Relaxed structures: Li4SrBi2

One point defect at a time was put into Li4SrBi2: Li vacancy (6-fold site); Sr vacancy; Bi vacancy. The perfect cell has 49 atoms. Its lattice was held, and the atoms relaxed.

Li4SrBi2 (R-3m), relaxed in r2SCAN:
{"group": "R-3m", "cell": {"a": 4.811, "c": 25.78}, "sites": [["Bi", "6c", 0, 0, 0.2488], ["Li", "6c", 0, 0, 0.1366], ["Li", "6c", 0, 0, 0.4287], ["Sr", "3a", 0, 0, 0]]}

Li4SrBi2 (R-3m), relaxed in r2SCAN+rVV10:
{"group": "R-3m", "cell": {"a": 4.792, "c": 25.618}, "sites": [["Bi", "6c", 0, 0, 0.249], ["Li", "6c", 0, 0, 0.1366], ["Li", "6c", 0, 0, 0.429], ["Sr", "3a", 0, 0, 0]]}

A neutral Li vacancy (6-fold site) in Li4SrBi2 (R-3m), 49-atom cell, relaxed in r2SCAN:
{"group": "R3", "cell": {"a": 12.729, "c": 25.78}, "sites": [["Bi", "3a", 0, 0, 0.1049], ["Bi", "3a", 0, 0, 0.6088], ["Bi", "9b", 0.0479, 0.8093, 0.2747], ["Bi", "9b", 0.0484, 0.81, 0.773], ["Bi", "9b", 0.1424, 0.4287, 0.6074], ["Bi", "9b", 0.1432, 0.4287, 0.1058], ["Li", "3a", 0, 0, 0.4244], ["Li", "3a", 0, 0, 0.7206], ["Li", "3a", 0, 0, 0.9932], ["Li", "9b", 0.047, 0.8091, 0.0946], ["Li", "9b", 0.0476, 0.8087, 0.66], ["Li", "9b", 0.0486, 0.8087, 0.9528], ["Li", "9b", 0.0494, 0.807, 0.3868], ["Li", "9b", 0.1388, 0.4272, 0.7195], ["Li", "9b", 0.1419, 0.4264, 0.2879], ["Li", "9b", 0.1427, 0.4284, 0.4303], ["Li", "9b", 0.1607, 0.45, 0.9929], ["Sr", "3a", 0, 0, 0.8573], ["Sr", "9b", 0.0467, 0.81, 0.5241], ["Sr", "9b", 0.1463, 0.4336, 0.8582]]}

A neutral Li vacancy (6-fold site) in Li4SrBi2 (R-3m), 49-atom cell, relaxed in PBEsol:
{"group": "R3", "cell": {"a": 12.628, "c": 25.373}, "sites": [["Bi", "3a", 0, 0, 0.1055], ["Bi", "3a", 0, 0, 0.6084], ["Bi", "9b", 0.0476, 0.8104, 0.2742], ["Bi", "9b", 0.0485, 0.8099, 0.7739], ["Bi", "9b", 0.1421, 0.4285, 0.6067], ["Bi", "9b", 0.1434, 0.429, 0.1065], ["Li", "3a", 0, 0, 0.4199], ["Li", "3a", 0, 0, 0.7209], ["Li", "3a", 0, 0, 0.9929], ["Li", "9b", 0.0472, 0.8092, 0.0928], ["Li", "9b", 0.0477, 0.8088, 0.6599], ["Li", "9b", 0.0484, 0.8084, 0.9543], ["Li", "9b", 0.0495, 0.8067, 0.3871], ["Li", "9b", 0.1392, 0.4272, 0.7197], ["Li", "9b", 0.142, 0.4262, 0.29], ["Li", "9b", 0.1428, 0.4285, 0.429], ["Li", "9b", 0.159, 0.4478, 0.9928], ["Sr", "3a", 0, 0, 0.8575], ["Sr", "9b", 0.0462, 0.8102, 0.5242], ["Sr", "9b", 0.1458, 0.4332, 0.8581]]}

A neutral Li vacancy (6-fold site) in Li4SrBi2 (R-3m), 49-atom cell, relaxed in r2SCAN+rVV10:
{"group": "R3", "cell": {"a": 12.677, "c": 25.618}, "sites": [["Bi", "3a", 0, 0, 0.4658], ["Bi", "3a", 0, 0, 0.9622], ["Bi", "9b", 0.0478, 0.8097, 0.1317], ["Bi", "9b", 0.0484, 0.81, 0.6303], ["Bi", "9b", 0.1424, 0.4286, 0.4644], ["Bi", "9b", 0.1432, 0.4288, 0.9632], ["Li", "3a", 0, 0, 0.2808], ["Li", "3a", 0, 0, 0.5778], ["Li", "3a", 0, 0, 0.8502], ["Li", "9b", 0.0471, 0.8091, 0.9513], ["Li", "9b", 0.0476, 0.8088, 0.5171], ["Li", "9b", 0.0486, 0.8086, 0.8103], ["Li", "9b", 0.0493, 0.807, 0.244], ["Li", "9b", 0.1389, 0.4272, 0.5767], ["Li", "9b", 0.1419, 0.4263, 0.1454], ["Li", "9b", 0.1428, 0.4284, 0.2871], ["Li", "9b", 0.1605, 0.4498, 0.85], ["Sr", "3a", 0, 0, 0.7145], ["Sr", "9b", 0.0467, 0.81, 0.3812], ["Sr", "9b", 0.1462, 0.4335, 0.7153]]}

A neutral Sr vacancy in Li4SrBi2 (R-3m), 49-atom cell, relaxed in r2SCAN:
{"group": "R-3", "cell": {"a": 12.729, "c": 25.78}, "sites": [["Bi", "6c", 0, 0, 0.2427], ["Bi", "18f", 0.0409, 0.8029, 0.4184], ["Bi", "18f", 0.0501, 0.802, 0.9198], ["Li", "6c", 0, 0, 0.1273], ["Li", "6c", 0, 0, 0.435], ["Li", "18f", 0.0426, 0.8313, 0.052], ["Li", "18f", 0.0522, 0.8114, 0.2288], ["Li", "18f", 0.0533, 0.7991, 0.8033], ["Li", "18f", 0.0676, 0.8135, 0.5315], ["Sr", "18f", 0.0345, 0.8146, 0.6673]]}

A neutral Sr vacancy in Li4SrBi2 (R-3m), 49-atom cell, relaxed in PBEsol:
{"group": "R-3", "cell": {"a": 12.628, "c": 25.373}, "sites": [["Bi", "6c", 0, 0, 0.2416], ["Bi", "18f", 0.0401, 0.8019, 0.4182], ["Bi", "18f", 0.0503, 0.8013, 0.9211], ["Li", "6c", 0, 0, 0.1254], ["Li", "6c", 0, 0, 0.4366], ["Li", "18f", 0.043, 0.8305, 0.0487], ["Li", "18f", 0.0526, 0.8114, 0.2237], ["Li", "18f", 0.0533, 0.7988, 0.8036], ["Li", "18f", 0.0663, 0.8135, 0.532], ["Sr", "18f", 0.0321, 0.8153, 0.6677]]}

A neutral Sr vacancy in Li4SrBi2 (R-3m), 49-atom cell, relaxed in r2SCAN+rVV10:
{"group": "R-3", "cell": {"a": 12.677, "c": 25.618}, "sites": [["Bi", "6c", 0, 0, 0.2423], ["Bi", "18f", 0.0407, 0.8026, 0.4184], ["Bi", "18f", 0.0502, 0.802, 0.9202], ["Li", "6c", 0, 0, 0.1265], ["Li", "6c", 0, 0, 0.4355], ["Li", "18f", 0.0427, 0.8314, 0.0505], ["Li", "18f", 0.0523, 0.8113, 0.2276], ["Li", "18f", 0.0532, 0.799, 0.8034], ["Li", "18f", 0.0674, 0.8135, 0.5317], ["Sr", "18f", 0.0337, 0.8148, 0.6674]]}

A neutral Bi vacancy in Li4SrBi2 (R-3m), 49-atom cell, spin-polarized, relaxed in r2SCAN:
{"group": "R3", "cell": {"a": 12.729, "c": 25.78}, "sites": [["Bi", "3a", 0, 0, 0.7501], ["Bi", "9b", 0.0476, 0.8104, 0.4165], ["Bi", "9b", 0.0528, 0.8098, 0.9153], ["Bi", "9b", 0.1418, 0.425, 0.2487], ["Bi", "9b", 0.1451, 0.4295, 0.7515], ["Li", "3a", 0, 0, 0.1406], ["Li", "3a", 0, 0, 0.4266], ["Li", "3a", 0, 0, 0.5694], ["Li", "3a", 0, 0, 0.8614], ["Li", "9b", 0.0438, 0.8041, 0.529], ["Li", "9b", 0.0443, 0.8227, 0.2361], ["Li", "9b", 0.0466, 0.8106, 0.8031], ["Li", "9b", 0.0486, 0.8098, 0.099], ["Li", "9b", 0.1266, 0.4091, 0.8604], ["Li", "9b", 0.1429, 0.4292, 0.4303], ["Li", "9b", 0.1442, 0.4325, 0.1371], ["Li", "9b", 0.1482, 0.4282, 0.5714], ["Sr", "3a", 0, 0, 0.0007], ["Sr", "9b", 0.0452, 0.8072, 0.6665], ["Sr", "9b", 0.1351, 0.4192, 0.0022]]}

A neutral Bi vacancy in Li4SrBi2 (R-3m), 49-atom cell, spin-polarized, relaxed in PBEsol:
{"group": "R3", "cell": {"a": 12.628, "c": 25.373}, "sites": [["Bi", "3a", 0, 0, 0.7491], ["Bi", "9b", 0.0477, 0.8105, 0.4153], ["Bi", "9b", 0.0526, 0.8095, 0.9161], ["Bi", "9b", 0.1421, 0.4251, 0.2494], ["Bi", "9b", 0.1454, 0.4299, 0.7508], ["Li", "3a", 0, 0, 0.1415], ["Li", "3a", 0, 0, 0.4292], ["Li", "3a", 0, 0, 0.5674], ["Li", "3a", 0, 0, 0.8614], ["Li", "9b", 0.0436, 0.804, 0.5288], ["Li", "9b", 0.044, 0.8239, 0.2356], ["Li", "9b", 0.0465, 0.8105, 0.803], ["Li", "9b", 0.0488, 0.8095, 0.1001], ["Li", "9b", 0.1269, 0.4095, 0.8607], ["Li", "9b", 0.1428, 0.4291, 0.432], ["Li", "9b", 0.1438, 0.432, 0.137], ["Li", "9b", 0.1483, 0.4282, 0.57], ["Sr", "3a", 0, 0, 0.0006], ["Sr", "9b", 0.0459, 0.808, 0.6664], ["Sr", "9b", 0.135, 0.4192, 0.0021]]}

A neutral Bi vacancy in Li4SrBi2 (R-3m), 49-atom cell, spin-polarized, relaxed in r2SCAN+rVV10:
{"group": "R3", "cell": {"a": 12.677, "c": 25.618}, "sites": [["Bi", "3a", 0, 0, 0.7498], ["Bi", "9b", 0.0476, 0.8104, 0.4162], ["Bi", "9b", 0.0527, 0.8097, 0.9155], ["Bi", "9b", 0.1419, 0.425, 0.2489], ["Bi", "9b", 0.1451, 0.4295, 0.7513], ["Li", "3a", 0, 0, 0.141], ["Li", "3a", 0, 0, 0.4271], ["Li", "3a", 0, 0, 0.569], ["Li", "3a", 0, 0, 0.8614], ["Li", "9b", 0.0437, 0.804, 0.529], ["Li", "9b", 0.0441, 0.8234, 0.2361], ["Li", "9b", 0.0465, 0.8106, 0.803], ["Li", "9b", 0.0487, 0.8098, 0.0993], ["Li", "9b", 0.1267, 0.4093, 0.8604], ["Li", "9b", 0.1429, 0.4292, 0.4306], ["Li", "9b", 0.1442, 0.4324, 0.1371], ["Li", "9b", 0.1481, 0.4281, 0.5711], ["Sr", "3a", 0, 0, 0.0006], ["Sr", "9b", 0.0455, 0.8074, 0.6665], ["Sr", "9b", 0.1354, 0.4195, 0.0021]]}
